Relaxed surfaces of Pt5GeP (P4/mmm)

Miller indices refer to the conventional cell with roughly a = 3.9 Å, c = 7.0 Å. A slab's termination, or an adsorbate's site, needn't be the most stable one. Unless it was free, the lattice is the bulk crystal's, which may come from another functional.

A (102) slab (8 Ge, 8 P and 40 Pt atoms), relaxed in r2SCAN with the first 22 atoms held:
56
Lattice="7.7965 0 0 0 10.5132 0 0 0 24.6805" pbc="T T F"
Pt 0 1.888 10.796
Pt 3.898 1.888 10.796
Pt 0 4.731 11.033
Pt 3.898 4.731 11.033
P 0 9.988 11.033
P 3.898 9.988 11.033
Pt 0 7.574 11.27
Pt 3.898 7.574 11.27
Pt 1.949 0.443 12.103
Pt 5.847 0.443 12.103
Ge 1.949 3.286 12.34
Ge 5.847 3.286 12.34
Pt 1.949 6.129 12.577
Pt 5.847 6.129 12.577
Pt 0 9.511 13.411
Pt 3.898 9.511 13.411
Pt 0 1.84 13.648
Pt 3.898 1.84 13.648
P 0 7.097 13.648
P 3.898 7.097 13.648
Pt 0 4.683 13.885
Pt 3.898 4.683 13.885
Ge 1.949 9.429 7.471
Pt 1.949 1.42 7.621
Pt 5.847 1.516 7.68
Ge 1.949 5.813 8.183
Ge 5.847 6.755 8.151
Pt 4.177 4.912 8.303
Pt 7.518 4.912 8.303
P 3.9 2.427 8.444
P 7.795 2.427 8.444
Pt 0.315 7.62 8.402
Pt 3.583 7.62 8.402
Pt 3.958 10.383 8.666
Pt 7.737 10.383 8.666
Pt 1.949 3.536 9.416
Pt 5.847 3.38 9.71
Pt 5.847 8.826 9.844
Pt 1.949 9.046 10.077
Pt 5.847 8.039 14.604
Pt 1.949 8.259 14.836
Pt 1.949 3.192 14.971
Pt 5.847 3.035 15.265
Pt 0.059 6.702 16.014
Pt 3.839 6.702 16.014
P 0.002 4.145 16.237
P 3.896 4.145 16.237
Pt 4.213 9.464 16.278
Pt 7.482 9.464 16.278
Pt 0.279 1.659 16.378
Pt 3.62 1.659 16.378
Ge 5.847 0.758 16.497
Ge 1.949 10.33 16.529
Pt 1.949 5.056 17.001
Pt 5.847 5.151 17.06
Ge 5.847 7.655 17.21

A (102) slab with O added as an adsorbate (8 Ge, 1 O, 8 P and 40 Pt atoms), relaxed in r2SCAN with the first 29 atoms held:
57
Lattice="7.7965 0 0 0 10.5132 0 0 0 24.6805" pbc="T T F"
Ge 1.949 9.429 6.221
Pt 1.949 1.42 6.371
Pt 5.847 1.516 6.43
Ge 1.949 5.813 6.933
Ge 5.847 6.755 6.901
Pt 4.177 4.912 7.053
Pt 7.518 4.912 7.053
P 3.9 2.427 7.194
P 7.795 2.427 7.194
Pt 0.315 7.62 7.152
Pt 3.583 7.62 7.152
Pt 3.958 10.383 7.416
Pt 7.737 10.383 7.416
Pt 1.949 3.536 8.166
Pt 5.847 3.38 8.46
Pt 5.847 8.826 8.594
Pt 1.949 9.046 8.827
Pt 0 1.888 9.546
Pt 3.898 1.888 9.546
Pt 0 4.731 9.783
Pt 3.898 4.731 9.783
P 0 9.988 9.783
P 3.898 9.988 9.783
Pt 0 7.574 10.02
Pt 3.898 7.574 10.02
Pt 1.949 0.443 10.853
Pt 5.847 0.443 10.853
Ge 1.949 3.286 11.09
Ge 5.847 3.286 11.09
Pt 1.949 6.125 11.216
Pt 5.847 6.083 11.335
Pt 3.901 9.581 12.109
Pt 7.794 9.581 12.109
Pt 0.07 1.885 12.28
Pt 3.828 1.885 12.28
P 3.942 7.131 12.341
P 7.753 7.131 12.341
Pt 0.144 4.724 12.667
Pt 3.754 4.724 12.667
Pt 1.949 8.038 13.298
Pt 5.847 8.257 13.486
Pt 5.847 3.3 13.606
Pt 1.949 2.973 14.005
Pt 0.081 6.851 14.827
Pt 3.817 6.851 14.827
Pt 0.299 9.622 14.778
Pt 3.599 9.622 14.778
P 0.015 4.186 14.958
P 3.883 4.186 14.958
Pt 4.207 1.791 15.126
Pt 7.488 1.791 15.126
Ge 1.949 0.793 15.265
Ge 5.847 10.407 15.471
Pt 1.949 5.14 15.737
Pt 5.847 5.143 15.681
Ge 5.847 7.568 15.975
O 5.848 9.119 16.843

A (102) slab with O added as an adsorbate (8 Ge, 1 O, 8 P and 40 Pt atoms), relaxed in r2SCAN with the first 29 atoms held:
57
Lattice="7.7965 0 0 0 10.5132 0 0 0 24.6805" pbc="T T F"
Ge 1.949 9.429 6.221
Pt 1.949 1.42 6.371
Pt 5.847 1.516 6.43
Ge 1.949 5.813 6.933
Ge 5.847 6.755 6.901
Pt 4.177 4.912 7.053
Pt 7.518 4.912 7.053
P 3.9 2.427 7.194
P 7.795 2.427 7.194
Pt 0.315 7.62 7.152
Pt 3.583 7.62 7.152
Pt 3.958 10.383 7.416
Pt 7.737 10.383 7.416
Pt 1.949 3.536 8.166
Pt 5.847 3.38 8.46
Pt 5.847 8.826 8.594
Pt 1.949 9.046 8.827
Pt 0 1.888 9.546
Pt 3.898 1.888 9.546
Pt 0 4.731 9.783
Pt 3.898 4.731 9.783
P 0 9.988 9.783
P 3.898 9.988 9.783
Pt 0 7.574 10.02
Pt 3.898 7.574 10.02
Pt 1.949 0.443 10.853
Pt 5.847 0.443 10.853
Ge 1.949 3.286 11.09
Ge 5.847 3.286 11.09
Pt 5.854 6.164 11.212
Pt 1.916 6.076 11.339
Pt 0.014 9.586 12.152
Pt 3.909 9.598 12.153
Pt 7.649 1.83 12.296
Pt 4.043 1.915 12.276
P 3.852 7.119 12.34
P 0.069 7.159 12.319
Pt 7.572 4.615 12.617
Pt 3.988 4.733 12.611
Pt 5.865 8.039 13.253
Pt 1.918 3.152 13.499
Pt 1.97 8.222 13.534
Pt 5.687 3.182 14.172
Pt 0.076 6.627 14.64
Pt 3.949 6.697 14.693
P 0.032 4.158 14.946
Pt 3.528 1.626 15.035
Pt 0.255 1.692 15.042
Pt 4.247 9.452 14.977
Pt 7.447 9.46 14.979
Ge 5.822 0.794 15.194
Ge 1.923 10.266 15.168
Pt 2.177 4.954 15.458
P 4.019 3.748 15.855
Ge 5.897 7.69 15.917
Pt 6.039 5.259 16.001
O 4.722 3.852 17.21

A (102) slab with O2H added as an adsorbate (8 Ge, 1 H, 2 O, 8 P and 40 Pt atoms), relaxed in r2SCAN with the first 29 atoms held:
59
Lattice="7.7965 0 0 0 10.5132 0 0 0 24.6805" pbc="T T F"
Ge 1.949 9.429 6.221
Pt 1.949 1.42 6.371
Pt 5.847 1.516 6.43
Ge 1.949 5.813 6.933
Ge 5.847 6.755 6.901
Pt 4.177 4.912 7.053
Pt 7.518 4.912 7.053
P 3.9 2.427 7.194
P 7.795 2.427 7.194
Pt 0.315 7.62 7.152
Pt 3.583 7.62 7.152
Pt 3.958 10.383 7.416
Pt 7.737 10.383 7.416
Pt 1.949 3.536 8.166
Pt 5.847 3.38 8.46
Pt 5.847 8.826 8.594
Pt 1.949 9.046 8.827
Pt 0 1.888 9.546
Pt 3.898 1.888 9.546
Pt 0 4.731 9.783
Pt 3.898 4.731 9.783
P 0 9.988 9.783
P 3.898 9.988 9.783
Pt 0 7.574 10.02
Pt 3.898 7.574 10.02
Pt 1.949 0.443 10.853
Pt 5.847 0.443 10.853
Ge 1.949 3.286 11.09
Ge 5.847 3.286 11.09
Pt 5.848 6.17 11.218
Pt 1.947 6.08 11.371
Pt 3.904 9.61 12.159
Pt 7.789 9.604 12.157
Pt 4.008 1.872 12.272
Pt 7.69 1.858 12.287
P 0.05 7.176 12.324
P 3.843 7.178 12.327
Pt 4.069 4.684 12.627
Pt 7.621 4.673 12.621
Pt 5.843 8.055 13.267
Pt 1.95 3.245 13.526
Pt 1.951 8.264 13.527
Pt 5.835 2.957 14.107
Pt 0.039 6.702 14.67
Pt 3.856 6.697 14.678
P 3.907 4.122 14.946
P 7.778 4.117 14.937
Pt 0.358 1.644 14.978
Pt 3.518 1.622 14.956
Pt 4.274 9.484 15.017
Pt 7.412 9.491 15.001
Ge 1.941 10.242 15.181
Ge 5.833 0.836 15.594
Pt 1.94 5.039 15.628
Pt 5.852 5.168 15.782
Ge 5.846 7.662 15.884
O 5.762 1.24 17.38
O 7.042 1.818 17.751
H 6.8 2.755 17.826

A (102) slab with O2H added as an adsorbate (8 Ge, 1 H, 2 O, 8 P and 40 Pt atoms), relaxed in r2SCAN with the first 29 atoms held:
59
Lattice="7.7965 0 0 0 10.5132 0 0 0 24.6805" pbc="T T F"
Ge 1.949 9.429 6.221
Pt 1.949 1.42 6.371
Pt 5.847 1.516 6.43
Ge 1.949 5.813 6.933
Ge 5.847 6.755 6.901
Pt 4.177 4.912 7.053
Pt 7.518 4.912 7.053
P 3.9 2.427 7.194
P 7.795 2.427 7.194
Pt 0.315 7.62 7.152
Pt 3.583 7.62 7.152
Pt 3.958 10.383 7.416
Pt 7.737 10.383 7.416
Pt 1.949 3.536 8.166
Pt 5.847 3.38 8.46
Pt 5.847 8.826 8.594
Pt 1.949 9.046 8.827
Pt 0 1.888 9.546
Pt 3.898 1.888 9.546
Pt 0 4.731 9.783
Pt 3.898 4.731 9.783
P 0 9.988 9.783
P 3.898 9.988 9.783
Pt 0 7.574 10.02
Pt 3.898 7.574 10.02
Pt 1.949 0.443 10.853
Pt 5.847 0.443 10.853
Ge 1.949 3.286 11.09
Ge 5.847 3.286 11.09
Pt 5.863 6.174 11.206
Pt 1.94 6.083 11.35
Pt 3.9 9.573 12.131
Pt 7.785 9.6 12.15
Pt 4 1.868 12.288
Pt 7.724 1.862 12.266
P 3.849 7.1 12.343
P 0.068 7.175 12.334
Pt 4.06 4.698 12.592
Pt 7.654 4.689 12.604
Pt 5.849 8.035 13.266
Pt 1.986 3.232 13.532
Pt 1.929 8.266 13.537
Pt 5.853 3.048 13.987
Pt 0.021 6.633 14.696
Pt 3.829 6.707 14.669
P 7.77 4.19 14.939
Pt 4.254 9.534 14.921
Pt 0.355 1.684 15.014
Pt 7.473 9.464 14.983
Pt 3.638 1.779 15.117
Ge 1.972 10.34 15.137
Ge 5.88 0.821 15.184
Pt 2.06 4.991 15.573
Pt 5.723 5.11 15.753
Ge 5.82 7.647 15.858
P 3.876 3.817 16.191
O 3.834 3.314 17.765
O 3.92 4.48 18.665
H 2.977 4.62 18.839

A (102) slab (8 Ge, 8 P and 40 Pt atoms), relaxed in r2SCAN with the first 29 atoms held:
56
Lattice="7.7965 0 0 0 10.5132 0 0 0 24.6805" pbc="T T F"
Ge 1.949 9.429 6.221
Pt 1.949 1.42 6.371
Pt 5.847 1.516 6.43
Ge 1.949 5.813 6.933
Ge 5.847 6.755 6.901
Pt 4.177 4.912 7.053
Pt 7.518 4.912 7.053
P 3.9 2.427 7.194
P 7.795 2.427 7.194
Pt 0.315 7.62 7.152
Pt 3.583 7.62 7.152
Pt 3.958 10.383 7.416
Pt 7.737 10.383 7.416
Pt 1.949 3.536 8.166
Pt 5.847 3.38 8.46
Pt 5.847 8.826 8.594
Pt 1.949 9.046 8.827
Pt 0 1.888 9.546
Pt 3.898 1.888 9.546
Pt 0 4.731 9.783
Pt 3.898 4.731 9.783
P 0 9.988 9.783
P 3.898 9.988 9.783
Pt 0 7.574 10.02
Pt 3.898 7.574 10.02
Pt 1.949 0.443 10.853
Pt 5.847 0.443 10.853
Ge 1.949 3.286 11.09
Ge 5.847 3.286 11.09
Pt 5.847 6.158 11.223
Pt 1.949 6.081 11.363
Pt 3.906 9.605 12.153
Pt 7.789 9.605 12.154
Pt 3.988 1.875 12.265
Pt 7.706 1.875 12.265
P 0.058 7.174 12.325
P 3.84 7.174 12.325
Pt 4.042 4.681 12.636
Pt 7.652 4.681 12.636
Pt 5.847 8.047 13.27
Pt 1.949 8.283 13.535
Pt 1.949 3.206 13.573
Pt 5.847 3.006 14.045
Pt 0.047 6.699 14.68
Pt 3.851 6.7 14.68
Pt 0.303 1.66 15.029
Pt 3.596 1.66 15.028
P 3.901 4.132 14.956
P 7.794 4.132 14.956
Pt 4.231 9.46 15.002
Pt 7.464 9.46 15.003
Ge 5.847 0.761 15.214
Ge 1.949 10.319 15.191
Pt 1.949 5.049 15.658
Pt 5.847 5.163 15.775
Ge 5.847 7.651 15.896

A (103) slab (10 Ge, 10 P and 50 Pt atoms), relaxed in r2SCAN with the first 26 atoms held:
70
Lattice="7.7965 0 0 0 13.6568 0 0 0 24.2858" pbc="T T F"
Pt 1.949 2.567 10.359
Pt 5.847 2.567 10.359
Pt 0 9.725 10.907
Pt 3.898 9.725 10.907
Ge 1.949 5.311 11.136
Ge 5.847 5.311 11.136
P 0 12.14 11.136
P 3.898 12.14 11.136
Pt 0 0.897 11.366
Pt 3.898 0.897 11.366
Pt 1.949 8.056 11.913
Pt 5.847 8.056 11.913
Pt 0 3.642 12.143
Pt 3.898 3.642 12.143
Pt 1.949 12.885 12.372
Pt 5.847 12.885 12.372
Pt 0 6.387 12.92
Pt 3.898 6.387 12.92
Ge 1.949 1.973 13.149
Ge 5.847 1.973 13.149
P 0 8.802 13.149
P 3.898 8.802 13.149
Pt 0 11.216 13.379
Pt 3.898 11.216 13.379
Pt 1.949 4.718 13.927
Pt 5.847 4.718 13.927
P 7.699 5.392 7.292
Ge 1.965 12.266 7.484
Pt 7.472 7.719 7.706
Ge 2.029 8.441 7.747
Pt 4.348 7.732 7.78
Ge 5.867 9.648 7.793
Pt 1.963 1.018 8.058
Pt 5.829 1.056 8.102
Pt 0.405 10.325 8.097
Pt 3.539 10.367 8.078
Pt 1.936 6.03 8.396
Pt 5.81 5.746 8.618
Pt 3.942 12.991 8.9
Pt 7.759 12.979 8.872
P 7.794 1.765 9.061
P 3.895 1.871 9.059
Pt 0.077 4.089 9.216
Pt 3.802 4.189 9.256
Pt 5.854 11.275 9.792
Pt 1.951 11.409 10.033
Pt 3.862 6.849 10.253
Pt 0.015 6.874 10.284
Pt 3.913 0.411 14.001
Pt 7.76 0.435 14.033
Pt 5.849 9.533 14.253
Pt 1.956 9.666 14.494
Pt 7.7 3.096 15.03
Pt 3.975 3.195 15.07
P 7.793 5.414 15.227
P 3.896 5.52 15.225
Pt 0.043 7.951 15.386
Pt 3.861 7.962 15.414
Pt 1.912 1.538 15.668
Pt 5.834 1.255 15.889
Pt 1.931 6.228 16.184
Pt 5.861 6.267 16.228
Pt 4.304 10.617 16.189
Pt 7.438 10.574 16.208
Ge 1.969 11.294 16.493
Ge 5.927 12.501 16.539
Pt 0.449 13.209 16.506
Pt 3.574 13.222 16.58
Ge 5.863 8.675 16.802
P 3.8 1.893 16.994

A (103) slab with O added as an adsorbate (10 Ge, 1 O, 10 P and 50 Pt atoms), relaxed in r2SCAN with the first 36 atoms held:
71
Lattice="7.7965 0 0 0 13.6568 0 0 0 24.2858" pbc="T T F"
P 7.699 5.392 6.042
Ge 1.965 12.266 6.234
Pt 4.348 7.732 6.53
Pt 7.472 7.719 6.456
Ge 2.029 8.441 6.497
Ge 5.867 9.648 6.543
Pt 1.963 1.018 6.808
Pt 0.405 10.325 6.847
Pt 3.539 10.367 6.828
Pt 5.829 1.056 6.852
Pt 1.936 6.03 7.146
Pt 5.81 5.746 7.368
Pt 7.759 12.979 7.622
Pt 3.942 12.991 7.65
P 7.794 1.765 7.811
P 3.895 1.871 7.809
Pt 0.077 4.089 7.966
Pt 3.802 4.189 8.006
Pt 5.854 11.275 8.542
Pt 1.951 11.409 8.783
Pt 3.862 6.849 9.003
Pt 0.015 6.874 9.034
Pt 1.949 2.567 9.109
Pt 5.847 2.567 9.109
Pt 0 9.725 9.657
Pt 3.898 9.725 9.657
Ge 1.949 5.311 9.886
Ge 5.847 5.311 9.886
P 0 12.14 9.886
P 3.898 12.14 9.886
Pt 0 0.897 10.116
Pt 3.898 0.897 10.116
Pt 1.949 8.056 10.663
Pt 5.847 8.056 10.663
Pt 0 3.642 10.893
Pt 3.898 3.642 10.893
Pt 5.852 12.859 11.034
Pt 1.955 12.926 11.179
Ge 1.962 1.782 11.751
Pt 0.194 6.279 11.775
Pt 3.72 6.297 11.751
P 0.053 8.889 11.843
P 3.845 8.9 11.84
Ge 5.914 2.016 11.919
Pt 0.005 11.318 12.155
Pt 3.91 11.347 12.173
Pt 5.834 4.746 12.494
Pt 7.716 0.432 12.813
Pt 4.026 0.501 12.778
Pt 1.938 4.086 12.779
Pt 5.843 9.571 12.941
Pt 1.973 9.703 13.196
Pt 7.474 2.988 13.865
Pt 4.17 3.127 13.938
P 7.773 5.271 13.925
P 3.934 5.44 13.949
Pt 0.055 7.959 14.026
Pt 3.869 7.938 14.061
Pt 1.897 1.578 14.419
Pt 1.917 6.147 14.674
Pt 5.838 1.088 14.826
Pt 5.894 6.231 14.874
Pt 7.428 10.524 14.98
Pt 4.308 10.564 14.958
Ge 1.961 11.199 15.238
Pt 0.492 13.149 15.228
Pt 3.5 13.161 15.282
Ge 5.92 12.395 15.379
Ge 5.862 8.609 15.467
P 3.788 1.786 15.767
O 3.711 2.295 17.151

A (103) slab with O2H added as an adsorbate (10 Ge, 1 H, 2 O, 10 P and 50 Pt atoms), relaxed in r2SCAN with the first 36 atoms held:
73
Lattice="7.7965 0 0 0 13.6568 0 0 0 24.2858" pbc="T T F"
P 7.699 5.392 6.042
Ge 1.965 12.266 6.234
Pt 4.348 7.732 6.53
Pt 7.472 7.719 6.456
Ge 2.029 8.441 6.497
Ge 5.867 9.648 6.543
Pt 1.963 1.018 6.808
Pt 0.405 10.325 6.847
Pt 3.539 10.367 6.828
Pt 5.829 1.056 6.852
Pt 1.936 6.03 7.146
Pt 5.81 5.746 7.368
Pt 7.759 12.979 7.622
Pt 3.942 12.991 7.65
P 7.794 1.765 7.811
P 3.895 1.871 7.809
Pt 0.077 4.089 7.966
Pt 3.802 4.189 8.006
Pt 5.854 11.275 8.542
Pt 1.951 11.409 8.783
Pt 3.862 6.849 9.003
Pt 0.015 6.874 9.034
Pt 1.949 2.567 9.109
Pt 5.847 2.567 9.109
Pt 0 9.725 9.657
Pt 3.898 9.725 9.657
Ge 1.949 5.311 9.886
Ge 5.847 5.311 9.886
P 0 12.14 9.886
P 3.898 12.14 9.886
Pt 0 0.897 10.116
Pt 3.898 0.897 10.116
Pt 1.949 8.056 10.663
Pt 5.847 8.056 10.663
Pt 0 3.642 10.893
Pt 3.898 3.642 10.893
Pt 5.853 12.853 11.033
Pt 1.949 12.92 11.174
Ge 1.952 1.754 11.788
Pt 0.238 6.288 11.775
Pt 3.691 6.306 11.758
P 0.055 8.889 11.847
P 3.847 8.892 11.841
Ge 5.903 1.937 11.861
Pt 0.002 11.313 12.156
Pt 3.912 11.342 12.167
Pt 5.85 4.832 12.423
Pt 7.711 0.407 12.836
Pt 4.005 0.456 12.783
Pt 1.925 4.05 12.784
Pt 5.845 9.56 12.946
Pt 1.975 9.703 13.201
Pt 7.415 2.991 13.808
Pt 4.241 3.118 13.814
P 7.771 5.264 13.914
P 3.948 5.425 13.942
Pt 0.063 7.949 14.036
Pt 3.867 7.932 14.069
Pt 1.827 1.552 14.476
Pt 1.927 6.129 14.656
Pt 5.856 1.062 14.846
Pt 5.895 6.22 14.875
Pt 7.441 10.508 14.98
Pt 4.308 10.557 14.953
Ge 1.97 11.2 15.248
Pt 0.483 13.125 15.278
Ge 5.928 12.369 15.416
Pt 3.522 13.145 15.363
Ge 5.866 8.603 15.463
P 3.779 1.778 15.585
O 3.656 2.512 17.042
H 5.004 3.858 17.011
O 4.969 3 17.473

A (103) slab (10 Ge, 10 P and 50 Pt atoms), relaxed in r2SCAN with the first 36 atoms held:
70
Lattice="7.7965 0 0 0 13.6568 0 0 0 24.2858" pbc="T T F"
P 7.699 5.392 6.042
Ge 1.965 12.266 6.234
Pt 4.348 7.732 6.53
Pt 7.472 7.719 6.456
Ge 2.029 8.441 6.497
Ge 5.867 9.648 6.543
Pt 1.963 1.018 6.808
Pt 0.405 10.325 6.847
Pt 3.539 10.367 6.828
Pt 5.829 1.056 6.852
Pt 1.936 6.03 7.146
Pt 5.81 5.746 7.368
Pt 7.759 12.979 7.622
Pt 3.942 12.991 7.65
P 7.794 1.765 7.811
P 3.895 1.871 7.809
Pt 0.077 4.089 7.966
Pt 3.802 4.189 8.006
Pt 5.854 11.275 8.542
Pt 1.951 11.409 8.783
Pt 3.862 6.849 9.003
Pt 0.015 6.874 9.034
Pt 1.949 2.567 9.109
Pt 5.847 2.567 9.109
Pt 0 9.725 9.657
Pt 3.898 9.725 9.657
Ge 1.949 5.311 9.886
Ge 5.847 5.311 9.886
P 0 12.14 9.886
P 3.898 12.14 9.886
Pt 0 0.897 10.116
Pt 3.898 0.897 10.116
Pt 1.949 8.056 10.663
Pt 5.847 8.056 10.663
Pt 0 3.642 10.893
Pt 3.898 3.642 10.893
Pt 5.852 12.865 11.032
Pt 1.954 12.927 11.169
Ge 1.962 1.764 11.809
Pt 0.199 6.286 11.78
Pt 3.725 6.302 11.756
P 0.057 8.895 11.845
P 3.846 8.901 11.838
Ge 5.9 2.03 11.993
Pt 0.002 11.326 12.152
Pt 3.917 11.351 12.167
Pt 5.848 4.753 12.489
Pt 7.72 0.431 12.821
Pt 4.023 0.495 12.776
Pt 1.928 4.093 12.774
Pt 5.848 9.575 12.939
Pt 1.977 9.723 13.198
Pt 7.481 2.995 13.889
Pt 4.168 3.138 13.926
P 7.773 5.28 13.929
P 3.951 5.442 13.949
Pt 0.069 7.976 14.036
Pt 3.87 7.953 14.059
Pt 1.892 1.584 14.449
Pt 1.93 6.156 14.658
Pt 5.826 1.109 14.842
Pt 5.899 6.257 14.871
Pt 4.304 10.578 14.939
Pt 7.441 10.553 14.958
Ge 1.967 11.251 15.234
Pt 0.481 13.186 15.27
Pt 3.518 13.188 15.326
Ge 5.918 12.414 15.375
Ge 5.871 8.64 15.461
P 3.773 1.829 15.804

A (001) slab (4 Ge, 4 P and 20 Pt atoms), relaxed in r2SCAN with the first 10 atoms held:
28
Lattice="5.513 0 0 0 5.513 0 0 0 28.3254" pbc="T T F"
Pt 1.378 1.378 12.719
Pt 4.135 1.378 12.719
Pt 1.378 4.135 12.719
Pt 4.135 4.135 12.719
P 0 0 14.163
P 2.756 2.756 14.163
Pt 1.378 1.378 15.606
Pt 4.135 1.378 15.606
Pt 1.378 4.135 15.606
Pt 4.135 4.135 15.606
P 0 0 7.301
Pt 1.398 1.398 8.556
Pt 4.115 1.398 8.556
Pt 1.398 4.115 8.556
Pt 4.115 4.115 8.556
Ge 2.756 0 10.303
Ge 0 2.756 10.303
Pt 2.756 2.756 10.684
Pt 0 0 10.759
Pt 0 0 17.642
Pt 2.756 2.756 17.566
Ge 2.756 0 18.022
Ge 0 2.756 18.022
Pt 1.359 1.359 19.77
Pt 4.154 1.359 19.77
Pt 1.359 4.154 19.77
Pt 4.154 4.154 19.77
P 2.756 2.756 21.025

A (001) slab (2 Ge, 2 P and 10 Pt atoms), relaxed in r2SCAN with the first 5 atoms held:
14
Lattice="3.8983 0 0 0 3.8983 0 0 0 26.8821" pbc="T T F"
Pt 1.949 0 12.719
Pt 0 1.949 12.719
P 0 0 14.163
Pt 1.949 0 15.606
Pt 0 1.949 15.606
P 0 0 7.188
Pt 1.949 0 8.539
Pt 0 1.949 8.539
Ge 1.949 1.949 10.553
Pt 0 0 10.68
Pt 0 0 17.592
Ge 1.949 1.949 17.899
Pt 1.949 0 19.574
Pt 0 1.949 19.574

A (103) slab (12 Ge, 12 P and 60 Pt atoms), relaxed in r2SCAN with the first 32 atoms held:
84
Lattice="7.7965 0 0 0 13.6568 0 0 0 26.2989" pbc="T T F"
Ge 1.949 5.311 11.136
Ge 5.847 5.311 11.136
P 0 12.14 11.136
P 3.898 12.14 11.136
Pt 0 0.897 11.366
Pt 3.898 0.897 11.366
Pt 1.949 8.056 11.913
Pt 5.847 8.056 11.913
Pt 0 3.642 12.143
Pt 3.898 3.642 12.143
Pt 1.949 12.885 12.372
Pt 5.847 12.885 12.372
Pt 0 6.387 12.92
Pt 3.898 6.387 12.92
Ge 1.949 1.973 13.149
Ge 5.847 1.973 13.149
P 0 8.802 13.149
P 3.898 8.802 13.149
Pt 0 11.216 13.379
Pt 3.898 11.216 13.379
Pt 1.949 4.718 13.927
Pt 5.847 4.718 13.927
Pt 0 0.304 14.156
Pt 3.898 0.304 14.156
Pt 1.949 9.547 14.385
Pt 5.847 9.547 14.385
Pt 0 3.049 14.933
Pt 3.898 3.049 14.933
P 0 5.463 15.163
P 3.898 5.463 15.163
Ge 1.949 12.292 15.163
Ge 5.847 12.292 15.163
P 7.69 5.389 7.257
Ge 1.972 12.246 7.51
Pt 7.461 7.702 7.714
Ge 2.027 8.438 7.743
Pt 4.351 7.713 7.779
Ge 5.868 9.631 7.814
Pt 1.978 1.009 8.125
Pt 0.401 10.305 8.133
Pt 3.548 10.342 8.115
Pt 5.83 1.085 8.27
Pt 1.934 6.041 8.321
Pt 5.799 5.698 8.583
Pt 3.958 12.955 8.911
Pt 7.76 12.958 8.883
P 0.027 1.773 9.106
P 3.879 1.899 9.118
Pt 0.144 4.088 9.182
Pt 3.713 4.207 9.235
Pt 5.865 11.251 9.853
Pt 1.95 11.37 10.071
Pt 3.866 6.818 10.247
Pt 0.027 6.802 10.284
Pt 5.834 2.816 10.398
Pt 1.946 2.552 10.469
Pt 0.006 9.652 10.923
Pt 3.902 9.662 10.928
Pt 0.004 7.941 15.371
Pt 3.904 7.952 15.376
Pt 5.844 1.395 15.83
Pt 1.936 1.13 15.901
Pt 3.925 10.801 16.015
Pt 7.764 10.786 16.052
Pt 5.848 6.233 16.228
Pt 1.966 6.352 16.446
Pt 7.611 13.396 17.064
Pt 4.042 13.515 17.117
P 7.777 2.048 17.181
P 3.925 2.173 17.193
Pt 0.06 4.648 17.388
Pt 3.862 4.645 17.416
Pt 1.901 11.905 17.716
Pt 1.932 2.862 18.029
Pt 5.832 11.562 17.978
Pt 5.877 2.937 18.174
Pt 4.299 7.298 18.166
Pt 7.446 7.261 18.184
Ge 1.97 7.973 18.485
Pt 0.453 9.89 18.519
Ge 5.925 9.165 18.556
Pt 3.562 9.901 18.585
Ge 5.87 5.357 18.788
P 3.792 12.214 19.042

A (101) slab (4 Ge, 4 P and 20 Pt atoms), relaxed in r2SCAN with the first 11 atoms held:
28
Lattice="3.8983 0 0 0 8.0584 0 0 0 27.1688" pbc="T T F"
Pt 0 3.407 11.22
Pt 1.949 7.996 11.529
P 0 1.201 12.228
Ge 1.949 5.23 12.228
Pt 1.949 2.464 12.926
Pt 0 7.053 13.235
Pt 0 4.287 13.934
Pt 0 1.521 14.632
Pt 1.949 6.11 14.941
Ge 1.949 3.344 15.639
P 0 7.373 15.639
Ge 1.949 6.689 7.311
Pt 0 0.029 7.426
Pt 0 5.352 7.932
Pt 1.949 1.901 8.26
P 0 3.125 8.787
Pt 1.949 4.389 9.564
Pt 0 0.847 9.93
Pt 0 6.15 10.664
Pt 1.949 0.592 16.345
Pt 0 5.359 16.879
Pt 0 2.614 17.051
Pt 0 7.926 18.129
Pt 1.949 4.009 18.594
P 0 5.29 19.202
Pt 1.949 6.566 19.506
Pt 0 2.294 19.689
Ge 1.949 0.903 19.827
